Relaxed point defects in SrNaSiTe3 (C2/m)

Each is one defect in a periodic cell, named by the atoms that it adds and removes. Nearby atoms may have rearranged, and its site needn't be the most stable one. Unless it was free, the lattice is the bulk crystal's, which may come from another functional.

One Si vacancy (Na8Si7Sr8Te24, charge +2), loosely relaxed in r2SCAN:
47
Lattice="-6.406 -6.6676 8.1113 -6.406 6.6676 8.1113 -9.2083 -6.6676 -8.1124" pbc="T T T"
Te -9.047 -6.393 -6.863
Na -10.667 -4.213 -3.864
Te -9.353 -6.591 -2.067
Te -12.921 -8.746 -1.96
Te -13.017 -4.611 -1.95
Te -8.938 -2.038 -2.01
Si -11.72 -6.644 -1.187
Sr -15.649 -4.425 0.048
Sr -7.77 -4.419 0.038
Sr -11.625 -2.261 -0.036
Sr -3.933 -2.225 0.049
Si -11.695 -6.653 1.166
Si -7.793 0.049 1.181
Te -10.546 -8.776 1.931
Te -10.461 -4.613 1.998
Te -6.595 -2.002 2.036
Te -10.2 0.019 1.978
Te -14.057 -6.636 2.064
Te -14.303 -2.106 2.082
Te -2.444 0.067 2.182
Na -5.155 -4.283 4.046
Na -9.087 -2.19 4.04
Na -9.151 2.339 3.986
Na -12.736 -4.409 4.148
Na -16.833 -2.351 4.141
Na -12.794 -8.768 4.156
Te -7.941 0.119 6.037
Te -19.64 -6.678 6.099
Te -15.255 -4.534 6.053
Te -11.485 -2.007 6.144
Te -11.536 2.105 6.138
Te -7.648 4.606 6.128
Te -11.745 -6.641 6.155
Te -7.592 -4.532 6.231
Si -14.149 -6.636 6.936
Si -10.297 0.063 6.957
Sr -17.892 -4.454 7.926
Sr -6.431 -1.988 8.025
Sr -14.177 -2.116 8.114
Sr -10.35 -4.368 8.157
Si -10.262 0.048 9.321
Te -13.035 -4.536 10.114
Te -9.028 -2.036 10.113
Te -12.629 0.027 10.197
Te -9.076 2.113 10.165
Na -11.558 -2.364 12.131
Si -12.838 -0.006 14.87

One Si vacancy (Na8Si7Sr8Te24, charge -2), loosely relaxed in r2SCAN:
47
Lattice="-6.406 -6.6676 8.1113 -6.406 6.6676 8.1113 -9.2083 -6.6676 -8.1124" pbc="T T T"
Na -10.423 -4.633 -4.33
Te -12.836 -8.736 -2.036
Te -9.295 -6.662 -2.045
Te -12.857 -4.609 -1.995
Te -9.078 -2.07 -2.002
Si -11.673 -6.673 -1.176
Sr -3.931 -2.223 -0.1
Sr -7.811 -4.424 -0.028
Sr -15.583 -4.379 0.078
Sr -11.753 -2.233 0.127
Si -11.661 -6.688 1.186
Si -7.787 -0.002 1.156
Te -2.178 -0.004 1.525
Te -14.496 -11.371 1.643
Te -14.347 -2.13 1.937
Te -10.454 -8.758 2.003
Te -14.046 -6.718 2.005
Te -10.41 -4.658 2.02
Te -6.574 -2.072 1.977
Te -10.13 0.009 2.077
Na -13.171 -9.2 3.813
Na -13.136 -4.211 3.826
Na -16.763 -2.059 3.788
Na -8.97 -2.323 4.134
Na -5.175 -4.6 4.24
Na -8.937 2.406 4.158
Te -11.893 -6.685 5.989
Te -15.447 -4.611 6.104
Te -11.548 -2.055 6.061
Te -7.958 0.047 6.103
Te -11.559 2.058 6.051
Te -7.594 -4.619 6.254
Te -7.55 4.714 6.353
Te -19.844 -6.663 6.474
Si -14.233 -6.681 6.9
Si -10.351 0.003 6.904
Si -6.54 -6.481 7.863
Sr -10.343 -4.46 8.017
Sr -18.099 -4.458 8.141
Sr -14.214 -2.245 8.077
Sr -6.394 -2.204 8.075
Si -10.349 0.001 9.262
Te -12.977 -4.599 10.08
Te -9.167 -2.072 10.072
Te -12.733 -0.006 10.105
Te -9.186 2.071 10.097
Na -11.598 -2.063 12.381

One Si vacancy (Na8Si7Sr8Te24, charge -4), relaxed in r2SCAN:
47
Lattice="-6.406 -6.6676 8.1113 -6.406 6.6676 8.1113 -9.2083 -6.6676 -8.1124" pbc="T T T"
Na -10.448 -4.67 -4.356
Te -12.851 -8.747 -1.987
Te -9.299 -6.663 -2.014
Te -12.846 -4.585 -1.984
Te -9.031 -2.082 -1.97
Si -11.689 -6.668 -1.175
Sr -3.861 -2.167 -0.095
Sr -7.811 -4.42 0
Sr -15.617 -4.335 0.004
Sr -11.759 -2.168 0.092
Si -11.675 -6.667 1.179
Si -7.79 0.003 1.182
Te -2.494 -0.003 1.801
Te -14.391 -11.23 1.921
Te -14.38 -2.1 1.938
Te -10.449 -8.719 1.996
Te -14.069 -6.667 1.96
Te -10.446 -4.622 2.009
Te -6.59 -2.079 1.968
Te -10.123 -0.001 2.122
Na -13.154 -9.125 3.829
Na -13.153 -4.209 3.836
Na -16.851 -2.006 3.762
Na -5.176 -4.664 4.34
Na -8.87 -2.457 4.275
Na -8.877 2.459 4.272
Te -11.905 -6.663 5.987
Te -15.442 -4.587 6.14
Te -11.575 -2.049 6.1
Te -7.954 0.002 6.147
Te -11.58 2.044 6.103
Te -7.639 -4.571 6.183
Te -7.639 4.563 6.18
Te -19.545 -6.671 6.308
Si -14.238 -6.667 6.928
Si -10.348 -0.002 6.928
Sr -10.266 -4.499 8.026
Si -6.41 -6.661 8.089
Sr -6.41 -2.321 8.107
Sr -14.215 -2.246 8.104
Sr -18.17 -4.502 8.197
Si -10.336 0.001 9.283
Te -12.995 -4.583 10.081
Te -9.177 -2.079 10.095
Te -12.726 -0.003 10.118
Te -9.182 2.086 10.094
Na -11.585 -2.018 12.453

One Si vacancy (Na8Si7Sr8Te24, charge +1, atomic moments summing to 0.5 μB), loosely relaxed in r2SCAN:
47
Lattice="-6.406 -6.6676 8.1113 -6.406 6.6676 8.1113 -9.2083 -6.6676 -8.1124" pbc="T T T"
Te -9.106 -6.141 -6.771
Na -10.702 -4.188 -3.882
Te -9.359 -6.588 -2.095
Te -12.894 -8.773 -1.996
Te -8.966 -2.046 -2.001
Te -13.026 -4.632 -1.922
Si -11.722 -6.67 -1.194
Sr -7.756 -4.424 -0.001
Sr -11.671 -2.289 0.039
Sr -3.905 -2.159 0.098
Sr -15.59 -4.449 0.184
Si -11.674 -6.719 1.16
Si -7.793 0.056 1.166
Te -10.493 -8.822 1.928
Te -14.04 -6.81 2.044
Te -10.408 -4.699 1.985
Te -6.61 -2.006 2.021
Te -10.185 0.025 1.995
Te -14.18 -2.247 2.128
Te -2.549 0.233 2.161
Na -12.839 -4.41 4.022
Na -16.75 -2.238 3.992
Na -9.083 -2.186 4.035
Na -9.065 2.331 4.043
Na -5.164 -4.341 4.053
Na -12.783 -8.826 4.157
Te -15.294 -4.556 6.039
Te -11.771 -6.64 6.125
Te -7.663 -4.553 6.064
Te -11.506 -1.946 6.084
Te -7.896 0.102 6.093
Te -19.669 -6.646 6.157
Te -11.465 2.158 6.159
Te -7.598 4.627 6.283
Si -14.168 -6.638 6.922
Si -10.272 0.074 6.953
Sr -17.908 -4.47 7.94
Sr -6.429 -2.154 8.008
Sr -10.364 -4.326 8.069
Sr -14.184 -2.13 8.064
Si -10.27 0.056 9.311
Te -13.016 -4.529 10.082
Te -9.061 -2.035 10.094
Te -12.648 0.018 10.158
Te -9.102 2.113 10.188
Na -11.6 -2.286 12.188
Si -12.856 0.087 15.016

One Si vacancy (Na8Si7Sr8Te24, charge -1, atomic moments summing to 0.5 μB), loosely relaxed in r2SCAN:
47
Lattice="-6.406 -6.6676 8.1113 -6.406 6.6676 8.1113 -9.2083 -6.6676 -8.1124" pbc="T T T"
Na -10.489 -4.704 -4.349
Te -9.36 -6.664 -2.051
Te -12.92 -8.728 -1.986
Te -12.907 -4.581 -1.96
Te -9.059 -2.067 -2.031
Si -11.728 -6.66 -1.158
Sr -3.989 -2.273 -0.13
Sr -7.814 -4.443 -0.045
Sr -15.582 -8.916 0.087
Sr -15.576 -4.238 0.125
Sr -11.693 -2.205 0.075
Si -7.788 0.01 1.136
Si -11.681 -6.667 1.196
Te -2.18 -0.088 1.412
Te -14.425 -11.788 1.659
Te -10.526 -8.781 1.971
Te -14.064 -6.633 2.038
Te -10.416 -4.642 2.011
Te -6.599 -2.068 1.959
Te -10.134 0.034 2.051
Te -14.18 -1.923 2.161
Na -16.818 -2.098 3.845
Na -13.056 -9.042 3.947
Na -12.964 -4.248 3.989
Na -9 -2.21 4.102
Na -5.156 -4.568 4.191
Na -8.935 2.385 4.162
Te -11.882 -6.681 5.982
Te -11.554 2.001 6.038
Te -15.425 -4.588 6.073
Te -11.51 -2.056 6.103
Te -7.619 -4.512 6.207
Te -7.88 0.051 6.186
Te -7.624 4.713 6.259
Te -19.911 -6.73 6.398
Si -14.234 -6.671 6.881
Si -10.291 -0.005 6.931
Si -6.685 -6.456 7.604
Sr -10.352 -4.469 8.036
Sr -18.089 -4.499 8.055
Sr -14.226 -2.223 8.08
Si -10.313 -0.004 9.285
Te -12.988 -4.589 10.074
Te -9.151 -2.094 10.113
Te -12.703 -0.004 10.108
Te -9.16 2.086 10.109
Na -11.625 -2.161 12.303

One Si vacancy (Na8Si7Sr8Te24, charge -3, atomic moments summing to 0.5 μB), relaxed in r2SCAN:
47
Lattice="-6.406 -6.6676 8.1113 -6.406 6.6676 8.1113 -9.2083 -6.6676 -8.1124" pbc="T T T"
Na -10.438 -4.643 -4.323
Te -12.849 -8.742 -1.99
Te -9.296 -6.664 -2.013
Te -12.845 -4.591 -1.983
Te -9.044 -2.077 -1.978
Si -11.681 -6.668 -1.166
Sr -3.891 -2.192 -0.099
Sr -15.615 -4.382 0.004
Sr -7.81 -4.423 0.001
Sr -11.73 -2.192 0.098
Si -11.666 -6.668 1.192
Si -7.791 0.001 1.182
Te -2.327 0.001 1.681
Te -14.434 -11.286 1.836
Te -14.426 -2.048 1.844
Te -10.453 -8.725 2.018
Te -14.06 -6.668 1.98
Te -10.448 -4.618 2.025
Te -6.579 -2.075 1.98
Te -10.123 -0.001 2.118
Na -13.165 -9.154 3.822
Na -13.165 -4.179 3.818
Na -16.839 -2.02 3.784
Na -5.181 -4.652 4.317
Na -8.863 -2.482 4.288
Na -8.868 2.489 4.28
Te -11.903 -6.663 5.991
Te -15.451 -4.593 6.127
Te -11.574 -2.056 6.086
Te -7.965 0.004 6.128
Te -11.578 2.051 6.084
Te -7.593 -4.623 6.271
Te -7.596 4.619 6.267
Te -19.703 -6.672 6.425
Si -14.237 -6.668 6.926
Si -10.359 -0.001 6.916
Sr -10.297 -4.476 8.018
Si -6.416 -6.661 8.097
Sr -6.409 -2.279 8.109
Sr -14.217 -2.246 8.105
Sr -18.139 -4.478 8.203
Si -10.345 0.001 9.274
Te -12.985 -4.59 10.087
Te -9.179 -2.074 10.093
Te -12.731 -0.003 10.118
Te -9.181 2.077 10.094
Na -11.589 -2.031 12.426

One Te vacancy (Na8Si8Sr8Te23, charge +2), relaxed in r2SCAN:
47
Lattice="-6.406 -6.6676 8.1113 -6.406 6.6676 8.1113 -9.2083 -6.6676 -8.1124" pbc="T T T"
Na -10.626 -4.296 -3.895
Te -9.38 -6.637 -2.061
Te -12.933 -8.791 -1.972
Te -13.032 -4.658 -1.967
Te -8.965 -2.08 -2.014
Si -11.745 -6.696 -1.18
Sr -11.673 -2.258 -0.067
Sr -7.831 -4.474 0.041
Sr -4.04 -2.258 0.113
Sr -15.559 -4.498 0.191
Si -16.043 -0.731 0.717
Si -11.715 -6.711 1.172
Si -7.83 0.027 1.177
Te -10.497 -8.795 1.937
Te -10.531 -4.63 1.976
Te -6.696 -2.055 2.038
Te -14.343 -1.946 2.008
Te -10.239 0 1.971
Te -2.396 -0.031 2.037
Te -14.071 -6.816 2.078
Na -5.163 -4.262 3.987
Na -9.12 -2.176 4.031
Na -9.184 2.279 3.999
Na -12.835 -4.51 4.068
Na -16.847 -2.329 4.116
Na -12.768 -8.853 4.176
Te -19.58 -6.622 6.003
Te -15.271 -4.574 6.034
Te -11.769 -6.674 6.147
Te -7.633 -4.484 6.089
Te -11.464 -2.047 6.126
Te -7.946 0.172 6.067
Te -11.573 2.067 6.158
Te -7.588 4.697 6.443
Si -14.174 -6.675 6.929
Si -10.306 0.036 6.963
Sr -17.888 -4.465 7.934
Sr -6.472 -2.021 7.966
Sr -10.343 -4.427 8.148
Sr -14.16 -2.161 8.085
Si -10.273 0.01 9.325
Te -13.047 -4.569 10.115
Te -9.033 -2.077 10.107
Te -12.644 -0.015 10.198
Te -9.08 2.077 10.164
Na -11.524 -2.354 12.14
Si -12.698 0.253 14.939

One Te vacancy (Na8Si8Sr8Te23, charge +1, atomic moments summing to 0.5 μB), relaxed in r2SCAN:
47
Lattice="-6.406 -6.6676 8.1113 -6.406 6.6676 8.1113 -9.2083 -6.6676 -8.1124" pbc="T T T"
Na -10.651 -4.293 -3.885
Te -12.915 -8.795 -1.964
Te -9.372 -6.611 -2.033
Te -8.958 -2.075 -2.006
Te -13.041 -4.648 -1.942
Si -11.747 -6.683 -1.173
Sr -7.782 -4.442 0.043
Sr -11.677 -2.273 -0.022
Sr -3.838 -2.188 0.048
Sr -15.633 -4.291 0.134
Si -16.164 -0.958 0.875
Si -11.725 -6.702 1.173
Si -7.781 0.01 1.168
Te -10.546 -8.819 1.914
Te -14.1 -6.735 2.035
Te -10.492 -4.655 1.992
Te -6.587 -2.046 2.006
Te -10.179 -0.024 1.986
Te -14.22 -1.865 2.154
Te -2.424 0.096 2.156
Na -12.92 -4.426 3.996
Na -9.132 2.329 3.987
Na -5.193 -4.367 4.076
Na -16.824 -2.243 4.097
Na -9.03 -2.232 4.075
Na -12.783 -8.807 4.16
Te -7.668 4.553 5.909
Te -19.687 -6.702 6.139
Te -11.766 -6.64 6.115
Te -15.301 -4.575 6.052
Te -11.472 -2.021 6.122
Te -7.932 0.169 6.059
Te -7.599 -4.584 6.216
Te -11.54 2.114 6.158
Si -14.16 -6.666 6.923
Si -10.298 0.06 6.943
Sr -17.933 -4.521 7.94
Sr -6.464 -2.012 7.961
Sr -10.325 -4.412 8.142
Sr -14.177 -2.161 8.085
Si -10.267 0.032 9.304
Te -13.035 -4.563 10.088
Te -9.031 -2.05 10.097
Te -12.64 -0.007 10.164
Te -9.103 2.093 10.183
Na -11.528 -2.323 12.129
Si -12.889 -0.078 14.981

One interstitial Sr atom (Na8Si8Sr9Te24, charge +2), loosely relaxed in r2SCAN:
49
Lattice="-6.406 -6.6676 8.1113 -6.406 6.6676 8.1113 -9.2083 -6.6676 -8.1124" pbc="T T T"
Si -9.287 -6.738 -6.878
Na -10.551 -4.332 -3.967
Te -12.962 -8.81 -1.975
Te -12.96 -4.687 -1.95
Te -9.343 -6.763 -1.897
Te -8.996 -2.19 -1.889
Si -11.79 -6.754 -1.13
Sr -11.723 -2.315 -0.006
Sr -7.859 -4.535 0.19
Sr -3.923 -2.25 0.157
Si -11.738 -6.752 1.232
Si -7.798 -0.087 1.3
Te -14.462 -11.304 2.034
Te -14.131 -6.77 2.044
Te -14.454 -2.169 2.03
Te -10.568 -8.83 2.062
Te -10.588 -4.665 2.069
Te -6.629 -2.152 2.129
Te -10.244 -0.076 2.07
Te -2.396 -0.069 2.192
Na -13.013 -4.673 4.134
Na -5.205 -4.491 4.135
Na -16.943 -2.468 4.131
Na -9.048 -2.464 4.132
Sr -13.003 -0.072 4.147
Na -9.039 2.331 4.135
Na -12.972 -8.838 4.16
Te -7.978 -0.065 6.083
Te -19.698 -6.75 6.151
Te -11.864 -6.744 6.242
Te -15.423 -4.687 6.208
Te -7.673 -4.687 6.218
Te -11.53 -2.175 6.239
Te -7.661 4.511 6.235
Te -11.532 2.019 6.26
Si -10.291 -0.081 7.047
Si -14.259 -6.763 7.05
Sr -18.141 -4.506 8.104
Sr -6.454 -2.253 8.112
Sr -6.448 2.09 8.148
Sr -10.328 -4.568 8.256
Sr -14.257 -2.337 8.271
Si -10.324 -0.086 9.403
Te -13.019 -4.7 10.242
Te -9.102 -2.149 10.161
Te -12.697 -0.107 10.236
Te -9.119 1.985 10.175
Na -11.59 -2.372 12.259
Si -12.862 -0.082 15.101

One interstitial Si atom (Na8Si9Sr8Te24, charge +2), relaxed in r2SCAN:
49
Lattice="-6.406 -6.6676 8.1113 -6.406 6.6676 8.1113 -9.2083 -6.6676 -8.1124" pbc="T T T"
Si -9.238 -6.554 -6.962
Na -10.465 -4.258 -4.08
Te -9.295 -6.512 -2.076
Te -12.842 -8.66 -1.999
Te -12.899 -4.498 -2.021
Te -9.033 -2.018 -1.944
Si -11.667 -6.557 -1.227
Sr -7.801 -4.355 0.035
Sr -11.729 -2.15 0.013
Sr -3.901 -2.113 0.05
Si -11.717 -6.542 1.126
Si -7.76 0.124 1.207
Te -14.101 -6.581 1.946
Te -14.453 -1.979 1.923
Te -14.433 -11.157 1.956
Te -10.445 -8.59 1.965
Te -2.4 0.143 2.007
Te -10.515 -4.503 2.061
Te -6.659 -1.932 2.189
Te -10.118 -0.004 2.208
Na -13.036 -8.864 4.014
Na -9.037 -6.551 4.018
Na -4.984 -4.353 4.025
Na -13.109 -4.346 4.024
Na -16.847 -2.136 4.017
Si -9.006 -1.812 4.003
Na -9.08 2.53 4.024
Te -7.987 0.009 5.829
Te -11.465 -1.958 5.889
Te -7.606 -4.5 5.979
Te -19.614 -6.572 6.093
Te -11.89 -6.605 6.131
Te -15.506 -4.567 6.147
Te -11.513 2.21 6.11
Te -7.643 4.74 6.069
Si -10.356 0.097 6.831
Si -14.282 -6.609 6.959
Sr -10.306 -4.333 8.04
Sr -14.199 -2.119 7.961
Sr -6.365 -2.146 8.008
Sr -6.373 2.32 8.014
Sr -18.14 -4.35 8.157
Si -10.228 0.059 9.191
Te -9.032 -1.992 9.996
Te -12.617 0.037 10.034
Te -9.027 2.121 9.996
Te -13.024 -4.436 10.062
Na -11.447 -2.214 12.136
Si -12.792 0.13 15.02

One interstitial Si atom (Na8Si9Sr8Te24, charge +4), relaxed in r2SCAN:
49
Lattice="-6.406 -6.6676 8.1113 -6.406 6.6676 8.1113 -9.2083 -6.6676 -8.1124" pbc="T T T"
Si -9.299 -6.762 -7.122
Na -10.529 -4.527 -4.152
Te -9.255 -6.403 -2.014
Te -12.646 -8.798 -1.853
Te -13.04 -4.764 -1.874
Te -9.049 -1.993 -1.923
Si -11.573 -6.656 -1.105
Sr -3.982 -2.228 -0.218
Sr -11.816 -2.238 -0.087
Sr -15.654 -4.718 0.213
Sr -7.898 -4.225 0.18
Si -8.004 0.036 1.16
Si -11.571 -6.495 1.258
Te -14.494 -2.128 1.83
Te -14.536 -11.365 1.86
Te -2.443 -0.154 1.88
Te -10.168 -8.662 2.146
Te -13.892 -6.915 2.097
Te -10.556 -4.42 2.146
Te -6.442 -1.684 2.058
Te -10.3 -0.138 2.1
Na -13.135 -4.371 4.015
Na -16.774 -2.138 4.04
Na -8.903 -2.252 4.088
Na -5.079 -4.071 4.218
Na -9.434 1.902 4.219
Na -13.025 -9.029 4.269
Te -7.484 4.554 5.667
Te -19.593 -6.542 5.977
Te -7.705 -4.596 5.98
Te -11.42 -2.215 6.033
Te -11.91 -6.523 6.097
Te -15.604 -4.587 6.063
Te -8.014 0.013 6.167
Te -11.756 1.91 6.226
Si -14.288 -6.541 6.904
Si -10.418 -0.112 6.95
Sr -14.179 -2.153 7.689
Sr -6.303 -2.278 7.961
Sr -18.107 -4.551 8.238
Sr -10.265 -4.44 8.162
Si -10.241 -0.126 9.303
Te -8.909 -2.064 10.107
Te -9.36 2.092 10.059
Te -12.784 -0.024 10.229
Te -13.156 -4.285 10.342
Si -14.134 -2.009 11.179
Na -10.898 -2.453 12.401
Si -12.773 0.11 14.836

One interstitial Si atom (Na8Si9Sr8Te24, charge -2), relaxed in r2SCAN:
49
Lattice="-6.406 -6.6676 8.1113 -6.406 6.6676 8.1113 -9.2083 -6.6676 -8.1124" pbc="T T T"
Si -9.207 -6.687 -6.969
Na -10.7 -4.333 -4.144
Te -9.385 -6.628 -2.15
Te -9.113 -2.143 -2.25
Te -12.883 -8.791 -1.964
Te -12.916 -4.659 -1.838
Si -11.691 -6.711 -1.127
Sr -7.855 -4.405 -0.146
Sr -11.722 -2.203 -0.136
Sr -3.993 -2.115 -0.083
Si -7.988 0.067 1.056
Si -11.674 -6.707 1.214
Te -6.719 -2.039 1.833
Te -10.507 -4.569 1.914
Te -14.376 -2.084 1.926
Te -14.48 -11.237 1.96
Te -10.38 -8.729 2
Te -14.102 -6.695 1.974
Te -10.377 -0.184 1.985
Te -2.365 -0.015 2.013
Te -5.488 1.621 3.286
Na -8.873 2.206 3.844
Na -12.908 -8.935 4.002
Na -13.01 -4.38 4.014
Na -5.355 -4.276 3.978
Na -16.882 -2.323 4.001
Na -9.076 -2.331 3.985
Te -19.717 -6.559 6.029
Te -11.959 -6.627 6.039
Te -15.583 -4.63 5.994
Te -7.953 0.037 6.003
Te -11.514 2.095 6.033
Te -11.467 -2.095 6.112
Te -7.659 4.617 6.109
Te -7.792 -4.611 6.172
Si -14.385 -6.727 6.829
Si -10.325 0.022 6.865
Sr -14.268 -2.163 7.915
Sr -6.44 -2.22 8.018
Sr -6.467 2.217 8.091
Sr -18.089 -4.469 8.198
Sr -10.588 -4.434 8.404
Si -10.33 0.083 9.217
Si -13.529 -4.52 9.562
Te -12.731 0.057 10.015
Te -9.205 2.197 10.036
Te -9.028 -1.896 10.052
Na -11.661 -2.119 12.048
Si -12.878 0.03 15.02

One interstitial Si atom (Na8Si9Sr8Te24, charge -4), loosely relaxed in r2SCAN:
49
Lattice="-6.406 -6.6676 8.1113 -6.406 6.6676 8.1113 -9.2083 -6.6676 -8.1124" pbc="T T T"
Si -9.164 -6.606 -6.971
Na -10.486 -4.274 -4.117
Te -9.337 -2.002 -2.409
Te -9.306 -6.397 -1.96
Te -13.022 -4.762 -1.997
Te -12.757 -8.854 -1.83
Si -11.665 -6.686 -1.119
Sr -11.792 -2.307 -0.212
Sr -7.827 -3.791 -0.028
Sr -3.962 -2.129 0.162
Si -8.051 -0.554 1.062
Si -11.672 -6.683 1.215
Te -14.237 -11.258 1.851
Te -10.525 -4.541 1.94
Te -14.464 -2.078 1.865
Te -10.443 -8.745 2.014
Te -14.103 -6.63 1.956
Te -2.335 0.18 2.018
Te -10.488 -0.502 2.121
Te -6.317 -2.189 2.464
Te -5.836 1.925 2.975
Na -8.946 1.893 3.654
Na -13.091 -8.937 4.006
Na -16.88 -1.998 4.041
Na -12.876 -4.462 4.088
Na -5.198 -4.46 4.084
Na -8.97 -2.428 4.097
Te -15.509 -4.207 5.549
Te -7.983 0.01 6.041
Te -12.066 -6.836 6.141
Te -19.706 -6.601 6.066
Te -11.545 -2.031 6.095
Te -11.481 2.197 6.126
Te -7.728 4.679 6.141
Te -7.789 -4.574 6.221
Si -14.551 -6.505 6.945
Si -10.36 0.051 6.886
Sr -14.308 -2.167 7.934
Sr -6.356 -2.22 8.044
Sr -6.477 2.224 8.025
Sr -17.497 -4.67 8.116
Sr -10.762 -4.471 8.27
Si -13.953 -4.929 9.111
Si -10.337 0.064 9.223
Te -9.083 -1.998 9.941
Te -12.749 0.116 9.958
Te -9.047 2.06 10.081
Na -11.671 -1.977 12.019
Si -12.891 0.056 15.035

One interstitial Si atom (Na8Si9Sr8Te24, charge +3, atomic moments summing to 0.5 μB), relaxed in r2SCAN:
49
Lattice="-6.406 -6.6676 8.1113 -6.406 6.6676 8.1113 -9.2083 -6.6676 -8.1124" pbc="T T T"
Si -9.228 -6.558 -6.956
Na -10.454 -4.279 -4.092
Te -9.296 -6.547 -2.069
Te -12.883 -8.623 -2.046
Te -12.883 -4.49 -2.02
Te -9.044 -2.043 -1.923
Si -11.675 -6.559 -1.226
Sr -7.839 -4.398 0.041
Sr -15.517 -4.3 -0.042
Sr -11.728 -2.155 0.029
Sr -3.853 -2.145 0.024
Si -11.74 -6.542 1.128
Si -7.766 0.147 1.215
Te -14.125 -6.607 1.941
Te -14.438 -11.152 1.952
Te -10.482 -8.602 1.968
Te -14.416 -1.948 1.976
Te -2.398 0.112 2.002
Te -10.531 -4.519 2.077
Te -10.143 0.096 2.221
Te -6.857 -1.964 2.353
Na -13.089 -8.877 4.005
Na -9.047 -6.558 4.021
Na -13.163 -4.406 4.002
Na -4.954 -4.404 4.041
Na -16.851 -2.129 4.019
Si -9.05 -1.494 4.024
Na -9.052 2.653 4.015
Te -11.24 -1.967 5.691
Te -7.959 0.108 5.818
Te -7.576 -4.527 5.972
Te -11.891 -6.652 6.144
Te -19.593 -6.6 6.098
Te -11.547 2.205 6.092
Te -7.614 4.722 6.073
Te -15.494 -4.592 6.179
Si -10.336 0.149 6.827
Si -14.28 -6.647 6.967
Sr -10.264 -4.397 8.015
Sr -14.252 -2.151 8.005
Sr -6.371 -2.153 8
Sr -18.201 -4.302 8.099
Si -10.226 0.025 9.186
Te -9.048 -2.034 9.964
Te -12.615 0 10.008
Te -9.024 2.086 9.979
Te -12.967 -4.459 10.06
Na -11.421 -2.212 12.157
Si -12.769 0.119 15.026

One interstitial Si atom (Na8Si9Sr8Te24, charge +1, atomic moments summing to 0.4 μB), loosely relaxed in r2SCAN:
49
Lattice="-6.406 -6.6676 8.1113 -6.406 6.6676 8.1113 -9.2083 -6.6676 -8.1124" pbc="T T T"
Si -9.21 -6.586 -6.984
Na -10.434 -4.222 -4.1
Te -9.285 -6.497 -2.055
Te -12.856 -8.61 -2.026
Te -12.862 -4.444 -1.982
Te -9.044 -2.013 -1.939
Si -11.663 -6.531 -1.218
Sr -7.805 -4.337 0.054
Sr -11.711 -2.083 0.089
Sr -3.913 -2.114 0.126
Si -11.705 -6.548 1.133
Si -7.854 0.155 1.213
Te -14.41 -11.162 1.908
Te -14.094 -6.607 1.942
Te -10.456 -8.608 1.952
Te -14.46 -2.018 1.983
Te -2.382 0.184 1.991
Te -10.511 -4.51 2.069
Te -10.215 0.179 2.071
Te -6.734 -1.919 2.226
Na -13.037 -8.935 4.007
Na -9.056 -6.594 4.038
Na -4.99 -4.398 4.04
Na -13.076 -4.338 4.007
Na -16.856 -2.071 4.025
Na -9.055 2.453 3.997
Si -8.777 -2.073 4.247
Te -7.679 -4.284 5.749
Te -11.518 -1.947 5.931
Te -7.987 0.03 5.879
Te -11.877 -6.664 6.125
Te -19.621 -6.627 6.081
Te -15.44 -4.545 6.092
Te -7.697 4.72 6.104
Te -11.507 2.236 6.155
Si -10.373 0.092 6.836
Si -14.272 -6.605 6.962
Sr -10.282 -4.339 7.947
Sr -6.385 -2.162 7.969
Sr -14.19 -2.132 7.988
Sr -6.367 2.316 8.029
Sr -18.112 -4.362 8.074
Si -10.239 0.05 9.194
Te -12.965 -4.464 10.024
Te -9.059 -2.025 9.972
Te -12.628 0.043 10.047
Te -9.015 2.091 10.035
Na -11.502 -2.228 12.145
Si -12.818 0.151 15.002

One interstitial Si atom (Na8Si9Sr8Te24, charge -1, atomic moments summing to 0.4 μB), loosely relaxed in r2SCAN:
49
Lattice="-6.406 -6.6676 8.1113 -6.406 6.6676 8.1113 -9.2083 -6.6676 -8.1124" pbc="T T T"
Si -9.198 -6.677 -6.964
Na -10.669 -4.338 -4.161
Te -9.392 -6.609 -2.171
Te -9.122 -2.156 -2.235
Te -12.903 -8.757 -2.002
Te -12.916 -4.616 -1.85
Si -11.703 -6.69 -1.163
Sr -7.854 -4.423 -0.135
Sr -11.73 -2.18 -0.089
Sr -3.979 -2.13 -0.087
Si -8.007 -0.035 1.015
Si -11.671 -6.681 1.18
Te -6.713 -2.068 1.844
Te -10.508 -4.565 1.927
Te -14.389 -2.078 1.945
Te -14.469 -11.234 1.963
Te -10.423 -8.724 1.979
Te -14.073 -6.704 1.979
Te -10.346 -0.087 2.011
Te -2.357 -0.025 1.999
Te -5.532 1.622 3.238
Na -8.927 2.222 3.935
Na -12.922 -8.945 4.014
Na -13.013 -4.379 4.009
Na -5.342 -4.322 3.991
Na -16.886 -2.326 3.998
Na -9.065 -2.312 4.003
Te -19.713 -6.569 6.038
Te -15.583 -4.637 6.005
Te -7.959 0.025 6.033
Te -11.522 2.09 6.034
Te -11.967 -6.604 6.074
Te -11.479 -2.092 6.107
Te -7.638 4.598 6.118
Te -7.782 -4.618 6.168
Si -14.405 -6.752 6.792
Si -10.333 0.023 6.879
Sr -14.287 -2.129 7.882
Sr -6.427 -2.22 8.021
Sr -6.466 2.213 8.124
Sr -18.138 -4.443 8.153
Sr -10.481 -4.392 8.353
Si -10.336 0.077 9.228
Si -13.523 -4.596 9.527
Te -12.737 0.02 10.019
Te -9.22 2.191 10.046
Te -9.011 -1.89 10.066
Na -11.606 -2.106 12.078
Si -12.874 0.02 15.023
